Relaxed structures: I4/mmm SnF4(001) on I-42d CuAlTe2(110)

6 cells of SnF4(001) on 2 of CuAlTe2(110), with [100] along [1-10]; the film is strained by +4.7% and −1.9% in the plane and +0.2% along its normal. The learned potential PET-MAD placed the film on the substrate, for up to three pairs of terminations. DFT then relaxed up to 6 Å on each side of the interface, with the rest of the substrate held and the rest of the film rigid, and the same atoms of each slab alone.

The strained slab of I4/mmm SnF4(001) alone (120 F and 30 Sn atoms), relaxed in r2SCAN+rVV10:
150
Lattice="4.9333 6.9338 0 -9.7455 6.9338 0 0 0 33.6" pbc="T T F"
F 0.361 4.894 7.274
F -2.888 7.212 7.275
F 2.819 8.362 7.262
F -6.141 9.519 7.275
F -0.43 10.674 7.283
F -3.67 12.976 7.264
F -0.878 3.167 9.113
F 1.984 3.744 9.144
Sn 0.359 4.894 9.144
F -4.125 5.475 9.131
F -1.262 6.055 9.142
F 1.588 6.633 9.114
Sn -2.89 7.21 9.144
F 4.448 7.211 9.129
F -7.376 7.788 9.126
F -4.512 8.368 9.148
Sn 2.823 8.364 9.132
F -1.657 8.945 9.12
Sn -6.14 9.518 9.144
F 1.202 9.523 9.133
F -4.911 11.252 9.102
F -2.045 11.83 9.148
Sn -3.675 12.983 9.136
Sn -0.424 10.675 9.152
F 0.355 4.904 11.03
F -2.882 7.21 11.03
F 2.827 8.365 11.017
F -6.142 9.524 11.028
F -0.425 10.679 11.038
F -3.671 12.995 11.022
F 0.751 2.013 11.117
F -2.495 4.326 11.117
F 3.225 5.479 11.118
F -5.748 6.645 11.117
F -0.033 7.795 11.117
F -3.286 10.106 11.118
Sn 0.756 2.02 13.003
F -0.87 3.174 13.002
F 1.988 3.753 13.004
Sn -2.493 4.332 13.003
F -4.119 5.485 13.002
Sn 3.222 5.487 13.003
F -1.26 6.064 13.004
Sn -5.741 6.643 13.003
F 1.596 6.64 13.002
F 4.455 7.22 13.004
F -7.367 7.796 13.002
Sn -0.026 7.798 13.003
F -4.509 8.376 13.004
F -1.652 8.952 13.002
F 1.206 9.531 13.004
Sn -3.275 10.11 13.003
F -4.901 11.263 13.002
F -2.042 11.842 13.004
F 0.755 2.017 14.9
F -2.494 4.329 14.9
F 0.364 4.907 14.919
F 3.221 5.484 14.9
F -5.742 6.64 14.9
F -2.885 7.218 14.919
F -0.027 7.795 14.9
F 2.831 8.374 14.919
F -6.133 9.529 14.919
F -3.275 10.107 14.9
F -0.418 10.685 14.919
F -3.666 12.996 14.919
F -0.869 3.175 16.817
F 1.987 3.751 16.815
Sn 0.365 4.909 16.816
F -4.118 5.486 16.817
F -1.261 6.063 16.815
F 1.597 6.642 16.817
Sn -2.884 7.221 16.816
F 4.454 7.218 16.815
F -7.366 7.798 16.817
F -4.51 8.374 16.815
Sn 2.831 8.376 16.816
F -1.651 8.953 16.817
Sn -6.132 9.532 16.816
F 1.205 9.529 16.815
Sn -0.417 10.688 16.816
F -4.899 11.265 16.817
F -2.043 11.841 16.815
Sn -3.666 12.999 16.816
F 0.755 2.018 18.731
F -2.494 4.329 18.731
F 0.364 4.906 18.712
F 3.221 5.485 18.731
F -5.742 6.64 18.731
F -2.885 7.218 18.712
F -0.027 7.796 18.731
F 2.831 8.373 18.712
F -6.133 9.529 18.712
F -3.275 10.107 18.731
F -0.418 10.684 18.712
F -3.666 12.996 18.712
Sn 0.756 2.02 20.628
F -0.87 3.174 20.628
F 1.988 3.753 20.629
Sn -2.493 4.332 20.628
F -4.119 5.485 20.628
Sn 3.222 5.487 20.628
F -1.26 6.064 20.629
Sn -5.741 6.643 20.628
F 1.596 6.64 20.628
F 4.455 7.22 20.629
F -7.367 7.796 20.628
Sn -0.026 7.798 20.628
F -4.509 8.376 20.629
F -1.652 8.952 20.628
F 1.206 9.531 20.629
Sn -3.275 10.11 20.628
F -4.901 11.263 20.628
F -2.042 11.842 20.629
F 0.757 2.033 22.53
F -2.491 4.344 22.53
F 3.224 5.5 22.53
F -5.74 6.655 22.53
F -0.025 7.811 22.53
F -3.273 10.122 22.53
F 0.34 4.912 22.633
F -2.909 7.224 22.633
F 2.806 8.379 22.633
F -6.157 9.535 22.633
F -0.442 10.691 22.633
F -3.691 13.002 22.633
Sn 0.34 4.887 24.529
Sn -2.909 7.198 24.529
Sn 2.807 8.354 24.529
Sn -6.157 9.51 24.529
Sn -0.442 10.665 24.529
Sn -3.69 12.976 24.529
F -0.896 3.142 24.556
F 1.971 3.738 24.555
F -4.145 5.453 24.556
F -1.278 6.049 24.555
F 1.571 6.609 24.556
F 4.437 7.205 24.555
F -7.393 7.764 24.556
F -4.526 8.36 24.555
F -1.678 8.92 24.556
F 1.189 9.516 24.555
F -4.926 11.231 24.556
F -2.06 11.827 24.555
F 0.361 4.93 26.403
F -2.888 7.241 26.403
F 2.827 8.397 26.403
F -6.136 9.553 26.403
F -0.421 10.708 26.403
F -3.67 13.02 26.403
